Relaxed structures from a DFT study of the 180° domain wall on (10-10) in wurtzite Al0.750Sc0.250N

They can include metastable forms and reference structures, such as a clean host or a free molecule. Learned potentials proposed many of the starting structures, and made any amorphous part.

The alloy with the wall at one place (81 Al, 108 N and 27 Sc atoms), relaxed in r2SCAN+rVV10:
216
Lattice="9.9863 0 0.0048 0 9.6668 -0.0066 0.0114 1.5956 25.1431" pbc="T T T"
N 2.793 2.191 0.902
N 7.697 5.534 0.86
Sc 9.841 5.545 0.915
Al 4.615 5.632 0.909
N 2.613 5.7 0.863
N 7.826 8.629 0.855
Al 4.698 2.268 0.983
Al 9.669 2.332 1.013
Al 4.654 8.789 0.996
Al 9.713 8.774 0.994
N 7.741 2.453 1.088
N 2.748 8.78 1.22
Al 7.189 7.112 1.74
N 5.304 7.167 1.689
Al 7.123 4.041 1.846
Sc 7.25 0.645 1.882
N 0.21 0.721 1.882
Al 2.149 0.741 1.905
N 5.186 0.715 1.903
N 0.296 3.819 1.94
Sc 2.349 3.913 1.914
N 5.116 3.985 1.87
Al 2.153 7.182 1.947
N 0.272 7.277 1.967
N 7.784 4.112 3.616
N 7.643 7.148 3.648
Al 4.622 0.791 3.717
N 2.716 0.883 3.708
Al 9.673 3.96 3.714
N 2.755 6.982 3.712
Sc 4.822 7.083 3.687
Al 9.605 7.159 3.735
N 7.834 0.591 3.828
Al 9.699 0.704 3.763
Al 4.66 3.928 3.814
N 2.781 3.945 3.941
N 0.217 2.357 4.645
Sc 7.242 2.373 4.624
N 0.244 5.545 4.621
Al 7.216 5.567 4.648
N 0.161 8.742 4.628
Al 7.176 8.727 4.629
N 5.242 8.889 4.565
N 5.152 2.336 4.67
Al 2.145 2.369 4.711
Al 2.153 5.52 4.712
Sc 2.235 8.755 4.654
N 5.33 5.392 4.786
N 7.838 5.654 6.421
Al 9.628 8.711 6.435
Al 4.584 2.37 6.504
N 7.889 2.413 6.528
Al 9.744 2.373 6.501
N 2.721 5.548 6.539
Al 4.628 5.465 6.55
Al 9.71 5.56 6.462
N 7.679 8.607 6.457
N 2.653 2.318 6.562
Sc 4.8 8.75 6.572
N 2.732 8.774 6.67
N 0.17 0.68 7.289
N 0.305 7.16 7.276
Al 2.104 0.705 7.444
N 5.266 0.887 7.393
Al 2.187 7.139 7.447
Al 7.168 7.077 7.44
Sc 7.324 0.729 7.468
N 5.095 3.904 7.493
N 0.247 3.974 7.479
Al 2.176 3.958 7.478
Sc 7.195 4.019 7.493
N 5.276 6.938 7.513
N 2.522 0.731 9.322
Sc 4.687 0.776 9.329
N 2.744 3.961 9.303
Al 4.66 7.047 9.301
N 2.7 7.107 9.301
N 7.671 7.099 9.286
Sc 9.748 7.108 9.29
Sc 9.8 0.729 9.376
Al 4.644 3.963 9.351
Al 9.684 3.965 9.369
N 7.673 0.724 9.518
N 7.793 3.983 9.468
N 5.273 8.629 10.096
Al 2.164 2.411 10.223
Al 2.179 8.712 10.235
Al 7.161 8.691 10.208
Al 7.172 2.4 10.3
N 0.296 2.462 10.305
N 5.282 2.481 10.337
N 0.317 5.452 10.321
Al 2.196 5.515 10.274
N 5.214 5.522 10.295
Al 7.136 5.55 10.302
N 0.305 8.719 10.411
N 2.801 2.464 11.982
N 7.789 2.478 12.048
N 2.731 8.649 12.014
N 7.691 8.611 12.024
Al 4.689 2.418 12.131
Al 9.653 2.397 12.075
N 2.755 5.548 12.122
Al 4.659 5.503 12.147
N 7.755 5.545 12.125
Al 9.654 5.535 12.1
Sc 4.791 8.713 12.102
Al 9.617 8.702 12.153
Al 2.164 3.938 12.927
N 0.263 3.952 12.881
Al 2.134 7.149 12.946
N 5.268 3.949 13.025
Al 7.182 3.953 12.97
N 0.198 7.122 13.02
Al 7.188 7.103 13.004
Sc 2.257 10.407 12.984
Sc 7.377 10.414 13.05
N 5.147 0.847 13.097
N 5.283 7 13.062
N 0.015 10.392 13.059
N 2.301 3.745 14.806
N 2.257 7.321 14.822
Sc 0.189 3.836 14.916
N 7.367 3.762 14.864
Al 5.374 3.852 14.905
Al 0.341 7.219 14.932
Al 5.364 7.19 14.921
N 7.276 7.319 14.887
Al 0.308 10.344 14.998
N 2.226 10.397 15.029
Al 5.323 10.395 14.979
N 7.211 10.387 15.092
Sc 2.794 5.521 15.691
N 4.927 5.519 15.69
Sc 7.766 5.553 15.829
Al 2.843 8.814 15.796
N 4.746 8.769 15.829
Al 7.839 8.823 15.849
N 9.73 8.766 15.838
Al 7.813 2.247 15.94
Al 2.844 2.286 15.864
N 4.763 2.307 15.869
N 9.897 5.643 15.887
N 9.687 2.139 15.989
Al 0.355 8.805 17.645
N 2.238 8.884 17.571
N 7.24 8.897 17.634
Al 0.348 2.248 17.742
Al 5.341 2.247 17.701
N 2.241 2.28 17.704
N 2.343 5.42 17.708
Al 0.413 5.508 17.705
Sc 5.221 5.485 17.737
Al 5.351 8.834 17.675
N 7.25 2.312 17.764
N 7.278 5.379 17.81
N 9.929 7.158 18.531
N 4.662 3.72 18.583
Al 2.796 3.843 18.613
N 9.808 3.892 18.621
Sc 7.783 7.175 18.63
Al 2.841 10.355 18.57
N 4.755 10.361 18.63
Al 7.833 10.384 18.626
Al 7.898 3.85 18.676
Sc 2.759 7.211 18.661
N 4.911 7.314 18.697
N 9.737 10.342 18.652
N 2.255 4.008 20.421
N 2.232 10.156 20.362
Sc 5.326 3.835 20.497
Al 0.34 3.882 20.476
N 7.419 3.854 20.53
Al 5.39 7.207 20.53
Al 0.337 10.319 20.457
Al 5.348 10.312 20.482
N 7.261 10.337 20.45
Sc 0.244 7.141 20.588
N 2.287 7.13 20.646
N 7.343 7.139 20.648
N 4.709 5.63 21.276
Sc 2.723 2.236 21.388
Al 7.908 2.217 21.394
N 9.861 2.262 21.409
Al 2.828 5.529 21.394
Al 7.879 5.478 21.449
Al 2.894 8.711 21.41
N 4.791 2.127 21.513
N 9.766 5.339 21.508
N 4.813 8.761 21.459
Al 7.798 8.799 21.465
N 9.663 8.917 21.487
N 7.311 2.099 23.195
N 7.265 5.633 23.205
Al 0.354 8.749 23.208
N 2.221 8.659 23.157
Al 5.384 2.154 23.304
Al 0.329 2.34 23.302
N 2.192 2.415 23.337
Al 0.404 5.447 23.283
N 2.378 5.484 23.298
Sc 5.215 5.579 23.259
N 7.261 8.747 23.287
Al 5.35 8.806 23.327
N 9.792 7.116 23.974
Al 2.799 7.174 24.113
Al 7.859 7.152 24.1
Al 7.933 10.27 24.138
N 4.91 3.757 24.232
Al 2.898 3.87 24.191
Sc 7.685 3.902 24.186
N 9.815 3.911 24.248
N 4.698 7.29 24.205
N 9.927 10.342 24.208
Sc 2.632 10.335 24.286
N 4.774 10.344 24.25

The alloy with the wall at one place (81 Al, 108 N and 27 Sc atoms), relaxed in r2SCAN+rVV10:
216
Lattice="9.9863 0 -0.0019 0 9.6668 -0.0069 -0.0054 1.5947 25.1309" pbc="T T T"
Al 4.622 2.371 0.939
N 2.705 2.507 0.881
N 7.745 2.502 0.887
N 2.615 8.599 0.866
N 7.699 8.604 0.864
Al 4.615 8.704 0.925
Sc 9.806 8.679 0.948
Al 9.656 2.404 0.97
Al 9.685 5.529 1.036
Al 4.666 5.574 1.006
N 2.776 5.569 1.11
N 7.768 5.578 1.08
N 5.076 0.704 1.706
Sc 2.207 0.74 1.811
Sc 7.216 0.702 1.763
N 0.079 0.821 1.919
N 5.248 3.946 1.857
N 0.258 3.951 1.872
Al 2.149 4.002 1.858
Al 7.153 3.999 1.853
Al 7.146 7.139 1.904
N 5.225 7.157 1.893
N 0.308 6.988 2.024
Al 2.18 7.093 1.964
N 2.751 4.066 3.631
N 7.756 4.076 3.644
Sc 4.745 0.664 3.741
Al 4.636 4.013 3.7
Al 9.643 3.987 3.689
Al 4.648 7.096 3.726
N 7.758 7.134 3.739
N 2.69 0.576 3.77
N 7.665 0.593 3.798
Al 9.593 0.692 3.754
Al 9.649 7.099 3.779
N 2.736 7.158 3.792
N 0.09 2.346 4.562
Al 2.164 5.538 4.636
N 5.251 5.542 4.64
Al 7.152 5.568 4.624
N 5.337 8.58 4.582
Sc 2.231 2.352 4.657
Sc 7.21 2.395 4.702
N 5.052 2.48 4.732
N 0.248 5.527 4.699
N 0.173 8.736 4.675
Al 2.102 8.729 4.675
Al 7.197 8.667 4.673
N 2.813 5.374 6.412
Al 4.699 5.461 6.493
N 7.698 5.496 6.465
Al 9.609 5.552 6.505
Sc 4.784 8.723 6.52
Al 9.577 8.703 6.528
N 2.705 8.841 6.452
Sc 9.772 2.341 6.618
Al 4.598 2.384 6.577
N 7.63 8.727 6.564
N 2.641 2.285 6.691
N 7.724 2.358 6.671
N 5.279 0.846 7.392
Al 7.157 0.75 7.444
N 0.093 7.129 7.443
Sc 2.181 7.105 7.403
N 0.238 0.506 7.479
Al 2.128 0.639 7.481
Al 2.179 3.94 7.467
N 5.24 3.927 7.469
Al 7.136 3.946 7.468
N 0.299 4.141 7.526
N 5.24 6.968 7.532
Al 7.158 7.047 7.45
Al 9.628 0.682 9.237
N 7.726 0.818 9.235
N 2.805 3.795 9.223
N 7.735 6.943 9.245
N 2.596 0.661 9.336
Al 4.673 3.897 9.289
N 7.731 3.964 9.274
Al 9.638 4.025 9.288
Al 9.623 7.046 9.308
Al 4.675 7.141 9.342
N 2.783 7.276 9.343
Sc 4.701 0.712 9.373
N 0.174 2.334 9.947
Al 2.079 2.314 10.09
Al 7.241 2.38 10.161
N 5.065 5.516 10.207
Al 7.062 5.462 10.164
N 0.037 8.727 10.233
Sc 7.391 8.729 10.247
Al 2.058 8.75 10.195
N 5.347 2.443 10.26
N 0.238 5.535 10.3
Sc 2.387 5.507 10.306
N 5.28 8.633 10.292
Sc 0.064 2.354 12.036
N 2.172 2.445 11.961
N 7.128 5.372 12.027
Al 5.41 2.333 12.112
N 7.447 2.325 12.098
Al 5.231 5.5 12.108
N 2.189 8.646 12.052
Al 0.369 5.577 12.218
Al 0.279 8.698 12.173
Al 5.341 8.773 12.172
N 7.235 8.87 12.298
N 2.278 5.548 12.381
N 4.692 3.876 12.894
Al 2.794 3.867 13.01
Al 7.825 3.955 13.024
N 4.781 7.157 13.032
Sc 2.7 10.41 13.002
N 4.808 10.416 13
N 9.694 4.079 13.104
Sc 7.719 7.051 13.057
N 9.784 7.143 13.078
Al 2.842 7.192 13.061
N 9.771 10.253 13.134
Al 7.84 10.414 13.097
N 2.226 3.699 14.817
N 2.236 7.353 14.842
N 7.176 10.572 14.835
Al 0.313 3.867 14.879
Sc 5.267 3.876 14.872
N 7.368 3.941 14.86
Al 5.272 7.146 14.9
Al 0.352 7.224 14.894
Al 5.293 10.401 14.874
N 7.163 6.979 15.011
Al 0.339 10.346 14.96
N 2.216 10.358 15.04
N 4.628 5.606 15.705
N 9.733 2.285 15.814
Al 7.827 2.371 15.8
Sc 2.592 5.532 15.762
Al 7.901 5.469 15.828
N 9.909 5.543 15.797
N 4.787 8.789 15.777
Sc 7.707 8.795 15.792
Al 2.786 2.245 15.884
N 4.664 2.175 15.913
Al 2.846 8.803 15.851
N 9.792 8.768 15.86
Al 0.344 2.294 17.64
N 7.169 2.41 17.575
N 7.272 5.4 17.597
N 2.236 2.306 17.707
Al 5.277 2.252 17.695
Al 0.361 5.511 17.671
Sc 5.183 5.48 17.659
Al 0.399 8.774 17.663
N 2.31 8.769 17.702
Al 5.234 8.825 17.661
N 7.099 8.802 17.707
N 2.293 5.498 17.853
N 9.697 3.899 18.426
Al 7.8 3.889 18.538
N 9.841 7.145 18.474
N 4.716 7.268 18.53
Sc 7.759 7.118 18.602
Al 2.819 7.171 18.628
Al 2.811 10.386 18.634
N 9.856 10.365 18.618
N 4.702 3.731 18.688
Al 2.818 3.844 18.673
N 4.746 10.369 18.672
Sc 7.758 10.434 18.664
N 7.307 3.873 20.437
Al 5.337 3.812 20.463
Sc 0.209 3.871 20.454
N 2.281 3.852 20.48
Sc 0.302 7.164 20.505
N 2.438 7.165 20.512
Sc 5.19 7.193 20.517
Al 0.345 10.379 20.495
N 2.255 10.399 20.464
Al 5.279 10.404 20.543
N 7.328 7.146 20.642
N 7.161 10.395 20.634
Al 2.831 5.444 21.34
N 4.705 5.36 21.285
Al 2.844 2.301 21.422
Al 7.798 5.482 21.431
Al 2.828 8.841 21.396
N 9.687 8.875 21.435
N 9.675 2.188 21.47
N 4.753 2.303 21.463
Al 7.784 2.281 21.482
Al 7.791 8.819 21.452
N 4.69 8.919 21.523
N 9.685 5.516 21.555
N 2.178 8.904 23.138
N 2.281 5.401 23.158
N 7.263 5.382 23.21
Al 0.312 8.822 23.217
N 7.188 8.885 23.215
Al 0.328 2.289 23.253
N 2.224 2.292 23.252
Al 5.318 2.267 23.308
N 7.226 2.318 23.32
Al 0.357 5.473 23.306
Sc 5.203 5.469 23.272
Al 5.301 8.844 23.305
N 9.717 10.376 24.043
Al 2.787 3.87 24.128
Al 7.851 3.902 24.144
Al 2.796 10.367 24.099
Al 7.815 10.372 24.12
N 4.687 3.761 24.216
N 9.792 3.882 24.183
Sc 2.606 7.19 24.198
Sc 7.725 7.151 24.167
N 9.964 7.159 24.227
N 4.708 10.376 24.181
N 4.827 7.273 24.252

The alloy with the wall at one place (81 Al, 108 N and 27 Sc atoms), relaxed in r2SCAN+rVV10:
216
Lattice="9.9863 0 0 0 9.6668 0 -0.0103 1.5766 25.132" pbc="T T T"
Al 4.621 2.376 0.938
N 2.703 2.512 0.878
N 7.744 2.504 0.889
N 2.615 8.605 0.868
N 7.699 8.611 0.866
Al 4.614 8.709 0.926
Al 9.656 2.406 0.976
Al 9.685 5.534 1.041
Al 4.664 5.578 0.998
Sc 9.806 8.688 0.953
N 2.774 5.574 1.106
N 7.769 5.582 1.078
N 5.069 0.71 1.711
Sc 2.211 0.747 1.814
Sc 7.21 0.707 1.766
N 5.247 3.953 1.848
N 0.085 0.827 1.926
N 0.255 3.954 1.876
Al 2.145 4.005 1.854
Al 7.152 4.004 1.851
Al 7.146 7.142 1.901
N 5.225 7.157 1.882
N 0.306 6.995 2.025
Al 2.178 7.098 1.959
N 2.746 4.068 3.624
N 7.754 4.084 3.643
Sc 4.744 0.68 3.75
Al 4.634 4.022 3.687
Al 9.639 3.992 3.699
Al 4.647 7.099 3.711
N 7.761 7.137 3.735
N 2.686 0.592 3.778
N 7.669 0.602 3.798
Al 9.594 0.7 3.762
Al 9.649 7.107 3.785
N 2.734 7.164 3.788
N 5.349 8.582 4.547
N 0.074 2.35 4.581
Al 2.154 5.541 4.623
N 5.244 5.55 4.633
Al 7.144 5.575 4.617
Sc 2.211 2.365 4.66
Sc 7.218 2.402 4.702
N 5.068 2.506 4.712
N 0.242 5.536 4.7
N 0.17 8.746 4.689
Al 2.095 8.737 4.667
Al 7.205 8.673 4.661
N 2.802 5.358 6.395
N 2.717 8.837 6.436
Al 4.594 2.411 6.55
Al 4.682 5.45 6.486
N 7.692 5.502 6.465
Al 9.598 5.554 6.514
Sc 4.776 8.696 6.477
N 7.642 8.732 6.561
Al 9.595 8.71 6.566
N 2.67 2.301 6.691
N 7.712 2.343 6.686
Sc 9.747 2.3 6.656
N 5.225 0.833 7.271
Al 7.114 0.739 7.409
Al 2.165 3.938 7.431
Al 7.139 3.947 7.445
Sc 2.214 7.099 7.378
Al 7.164 7.054 7.423
N 0.31 0.493 7.519
Al 2.215 0.647 7.453
N 5.217 3.931 7.459
N 0.257 4.111 7.47
N 5.196 6.96 7.507
N 0.08 7.121 7.451
Sc 5.076 0.729 9.316
N 7.184 0.807 9.268
N 2.228 3.838 9.293
Al 0.325 3.949 9.327
N 7.274 3.94 9.328
N 7.284 6.99 9.304
Al 0.411 0.64 9.372
N 2.433 0.679 9.391
Al 5.34 3.966 9.371
Al 5.353 7.034 9.388
Al 0.272 7.159 9.373
N 2.176 7.231 9.395
N 9.71 2.289 10.004
Al 7.814 2.331 10.124
Al 2.839 2.365 10.236
Al 7.858 5.462 10.237
Sc 7.735 8.784 10.231
N 4.731 2.471 10.315
Sc 2.734 5.518 10.337
N 4.796 5.513 10.274
N 9.808 5.523 10.323
N 4.772 8.578 10.327
Al 2.848 8.697 10.295
N 9.823 8.77 10.307
Sc 0.164 2.338 12.048
N 7.374 2.325 12.043
N 2.221 2.439 11.998
N 7.203 5.389 12.009
Al 5.387 2.337 12.074
Al 5.316 5.496 12.082
N 2.266 8.644 12.077
Al 0.361 8.7 12.142
Al 0.349 5.568 12.213
Al 5.298 8.763 12.154
N 7.172 8.881 12.209
N 2.236 5.542 12.364
N 4.729 3.901 12.91
Al 2.82 3.89 13.033
Al 7.825 3.931 13.013
N 4.81 7.131 13.046
Sc 7.721 7.093 13.044
N 4.812 10.416 13.011
Al 7.818 10.412 13.049
N 9.701 4.047 13.103
Al 2.861 7.162 13.085
N 9.797 7.158 13.068
N 9.776 10.244 13.126
Sc 2.727 10.403 13.063
N 2.237 3.699 14.829
N 7.194 10.558 14.812
Al 0.32 3.86 14.879
Sc 5.282 3.874 14.882
N 7.38 3.933 14.854
Al 5.287 7.137 14.906
Al 0.358 7.22 14.887
N 2.244 7.34 14.855
Al 5.309 10.395 14.873
N 7.18 6.981 15.003
Al 0.332 10.338 14.96
N 2.209 10.35 15.072
N 4.637 5.604 15.72
N 9.74 2.279 15.818
Al 7.835 2.361 15.792
Sc 2.602 5.526 15.783
Al 7.912 5.465 15.818
N 9.916 5.537 15.795
N 4.796 8.783 15.781
Sc 7.716 8.793 15.798
Al 2.795 2.241 15.897
N 4.673 2.165 15.915
Al 2.854 8.793 15.865
N 9.797 8.758 15.864
Al 0.35 2.289 17.641
N 7.176 2.402 17.569
N 7.282 5.396 17.591
Al 5.284 2.246 17.696
N 2.242 2.304 17.715
Al 0.362 5.507 17.673
Sc 5.195 5.476 17.669
Al 0.405 8.768 17.665
N 2.315 8.762 17.712
Al 5.24 8.821 17.666
N 7.105 8.799 17.712
N 2.293 5.495 17.866
N 9.702 3.893 18.428
Al 7.806 3.884 18.534
N 9.844 7.14 18.479
N 4.723 7.264 18.537
Sc 7.764 7.113 18.604
Al 2.825 7.167 18.637
Al 2.816 10.382 18.64
N 9.861 10.361 18.621
N 4.708 3.725 18.69
Al 2.824 3.84 18.68
N 4.751 10.365 18.675
Sc 7.764 10.431 18.667
N 7.311 3.871 20.435
N 2.285 3.85 20.485
Al 5.341 3.808 20.465
Sc 0.212 3.869 20.455
Sc 0.305 7.162 20.508
N 2.441 7.163 20.518
Sc 5.195 7.192 20.523
Al 0.349 10.377 20.498
N 2.258 10.398 20.467
Al 5.283 10.402 20.546
N 7.333 7.144 20.644
N 7.165 10.394 20.636
Al 2.834 5.442 21.342
N 4.709 5.358 21.285
Al 2.847 2.299 21.425
Al 7.801 5.479 21.432
Al 2.831 8.841 21.4
N 9.69 8.874 21.44
N 9.678 2.187 21.474
N 4.756 2.301 21.465
Al 7.787 2.28 21.483
Al 7.794 8.819 21.454
N 4.693 8.919 21.525
N 9.688 5.513 21.558
N 2.179 8.906 23.141
N 2.281 5.399 23.158
N 7.265 5.381 23.209
Al 0.314 8.823 23.22
N 7.19 8.885 23.218
Al 0.329 2.289 23.255
N 2.225 2.292 23.253
Al 5.32 2.267 23.309
N 7.228 2.319 23.32
Al 0.358 5.471 23.308
Sc 5.206 5.468 23.273
Al 5.303 8.845 23.307
N 9.718 10.377 24.047
Al 2.787 3.87 24.127
Al 7.853 3.901 24.146
Al 2.797 10.369 24.102
Al 7.816 10.373 24.122
N 4.687 3.76 24.216
N 9.793 3.882 24.188
Sc 2.605 7.189 24.195
Sc 7.73 7.151 24.166
N 9.967 7.158 24.229
N 4.825 7.272 24.246
N 4.709 10.378 24.182

The alloy with the wall at one place (81 Al, 108 N and 27 Sc atoms), relaxed in r2SCAN+rVV10:
216
Lattice="9.9863 0 0 0 9.6668 0 -0.0103 1.5766 25.132" pbc="T T T"
Al 4.632 2.37 0.943
N 2.715 2.506 0.886
N 7.753 2.502 0.888
N 2.625 8.599 0.871
N 7.708 8.602 0.866
Al 4.624 8.703 0.929
Al 9.664 2.403 0.973
Al 9.694 5.529 1.041
Al 4.675 5.574 1.009
Sc 9.814 8.677 0.951
N 2.786 5.57 1.114
N 7.777 5.578 1.083
N 5.087 0.703 1.71
Sc 2.215 0.74 1.815
Sc 7.227 0.702 1.764
N 0.087 0.82 1.919
N 5.258 3.946 1.859
N 0.267 3.95 1.872
Al 2.157 4.001 1.861
Al 7.162 3.999 1.856
Al 7.156 7.138 1.907
N 5.234 7.156 1.895
N 0.317 6.987 2.029
Al 2.189 7.094 1.968
N 2.759 4.068 3.631
N 7.767 4.076 3.647
Sc 4.755 0.663 3.744
Al 4.644 4.015 3.699
Al 9.654 3.986 3.691
Al 4.657 7.096 3.726
N 7.769 7.133 3.742
N 2.702 0.576 3.773
N 7.675 0.593 3.8
Al 9.604 0.693 3.755
Al 9.659 7.099 3.787
N 2.746 7.159 3.797
N 0.109 2.344 4.554
Al 2.171 5.538 4.636
N 5.262 5.542 4.641
Al 7.164 5.568 4.628
N 5.349 8.577 4.582
Sc 2.251 2.353 4.661
Sc 7.212 2.396 4.7
N 5.054 2.483 4.732
N 0.256 5.524 4.704
N 0.184 8.74 4.68
Al 2.112 8.732 4.681
Al 7.209 8.667 4.675
N 2.819 5.371 6.409
Al 4.706 5.459 6.489
N 7.709 5.495 6.471
Al 9.619 5.546 6.515
Sc 4.794 8.717 6.518
Al 9.59 8.707 6.536
N 2.716 8.847 6.46
Sc 9.78 2.334 6.605
Al 4.609 2.388 6.578
N 7.644 8.726 6.564
N 2.654 2.285 6.7
N 7.736 2.359 6.664
N 5.303 0.844 7.37
Al 7.183 0.751 7.442
N 0.109 7.13 7.439
Sc 2.197 7.103 7.405
N 0.241 0.514 7.501
Al 2.133 0.641 7.494
Al 2.186 3.942 7.471
N 5.248 3.933 7.469
Al 7.146 3.942 7.473
N 0.302 4.121 7.531
N 5.247 6.961 7.538
Al 7.169 7.046 7.453
N 7.735 0.824 9.243
N 2.812 3.836 9.226
N 7.747 6.966 9.246
N 2.615 0.659 9.343
Sc 4.707 0.703 9.329
Al 9.659 0.691 9.276
Al 4.688 3.937 9.29
N 7.723 3.94 9.278
Al 9.635 3.986 9.292
Al 4.69 7.102 9.349
Al 9.633 7.077 9.296
N 2.791 7.244 9.346
N 0.249 2.335 10.037
Al 2.144 2.326 10.125
N 5.287 2.436 10.248
Al 7.175 2.373 10.191
Al 7.118 5.465 10.201
Al 2.093 8.741 10.237
Sc 7.324 8.737 10.243
N 0.211 5.533 10.259
Sc 2.29 5.51 10.316
N 5.16 5.518 10.276
N 5.264 8.625 10.299
N 0.122 8.729 10.259
N 2.711 2.479 11.941
N 7.651 2.306 12.034
Al 4.635 2.409 11.998
N 7.769 5.38 11.963
N 2.736 8.602 12.002
Sc 9.741 2.283 12.079
Al 9.647 5.511 12.074
Al 4.64 8.659 12.073
Al 4.677 5.56 12.159
Al 9.681 8.791 12.165
N 7.801 8.939 12.237
N 2.79 5.554 12.348
N 5.263 3.926 12.866
Al 7.181 3.893 12.917
N 5.004 10.388 12.949
Al 2.176 3.931 13.018
N 0.268 4.03 13.04
N 0.106 7.129 13
Sc 7.348 7.099 13.02
Al 2.115 7.164 13.01
N 5.229 7.157 13.025
Al 7.037 10.468 12.955
N 0.345 10.264 13.094
Sc 2.46 10.367 13.055
N 7.396 3.945 14.818
N 7.103 10.586 14.806
N 2.272 3.714 14.889
Al 0.315 3.865 14.914
Sc 5.239 3.879 14.901
Al 0.286 7.214 14.926
Al 5.311 7.161 14.919
N 2.177 7.357 14.865
Al 5.222 10.394 14.922
N 7.24 7.013 15.044
Al 0.407 10.348 14.973
N 2.289 10.361 15.131
N 4.655 5.636 15.715
N 9.736 2.27 15.807
Al 7.823 2.367 15.753
Al 7.905 5.458 15.811
N 9.887 5.53 15.8
Sc 2.626 5.559 15.768
N 4.778 8.771 15.798
Sc 7.721 8.85 15.772
N 4.67 2.181 15.949
Al 2.81 2.258 15.941
Al 2.851 8.774 15.88
N 9.793 8.793 15.857
Al 0.344 2.288 17.646
N 7.187 2.403 17.555
N 7.273 5.39 17.588
Al 5.298 2.249 17.713
N 2.234 2.306 17.742
Al 0.367 5.506 17.671
Sc 5.193 5.479 17.674
Al 0.402 8.774 17.667
N 2.311 8.756 17.725
Al 5.246 8.823 17.675
N 7.109 8.812 17.697
N 2.301 5.497 17.858
N 9.704 3.896 18.426
Al 7.808 3.884 18.529
N 9.842 7.141 18.466
N 4.727 7.266 18.545
Sc 7.762 7.118 18.58
Al 2.826 7.165 18.646
Al 2.817 10.38 18.648
N 9.861 10.361 18.625
N 4.711 3.728 18.697
Al 2.825 3.844 18.687
N 4.754 10.366 18.682
Sc 7.765 10.435 18.666
N 7.316 3.868 20.434
Al 5.346 3.809 20.471
Sc 0.216 3.867 20.456
N 2.288 3.853 20.492
Sc 0.298 7.16 20.501
N 2.437 7.16 20.523
Sc 5.209 7.191 20.528
Al 0.354 10.376 20.501
N 2.262 10.396 20.475
N 7.347 7.144 20.631
Al 5.286 10.4 20.553
N 7.168 10.392 20.638
Al 2.837 5.444 21.349
N 4.714 5.359 21.291
Al 2.851 2.299 21.429
Al 7.808 5.479 21.428
Al 2.834 8.836 21.403
N 9.697 8.871 21.441
N 9.683 2.186 21.475
N 4.761 2.301 21.47
Al 7.792 2.278 21.484
Al 7.801 8.817 21.452
N 4.697 8.915 21.529
N 9.694 5.512 21.558
N 2.187 8.902 23.146
N 2.289 5.399 23.166
N 7.271 5.381 23.207
Al 0.321 8.819 23.22
N 7.197 8.881 23.216
Al 0.336 2.287 23.257
N 2.232 2.29 23.259
Al 5.327 2.265 23.314
N 7.234 2.316 23.323
Al 0.366 5.471 23.309
Sc 5.212 5.467 23.277
Al 5.31 8.842 23.311
N 9.725 10.374 24.047
Al 2.796 3.868 24.133
Al 7.86 3.901 24.145
Al 2.805 10.366 24.105
Al 7.823 10.369 24.121
N 4.696 3.758 24.221
N 9.8 3.881 24.186
Sc 7.734 7.148 24.169
Sc 2.615 7.188 24.203
N 9.973 7.157 24.231
N 4.717 10.374 24.185
N 4.837 7.27 24.256
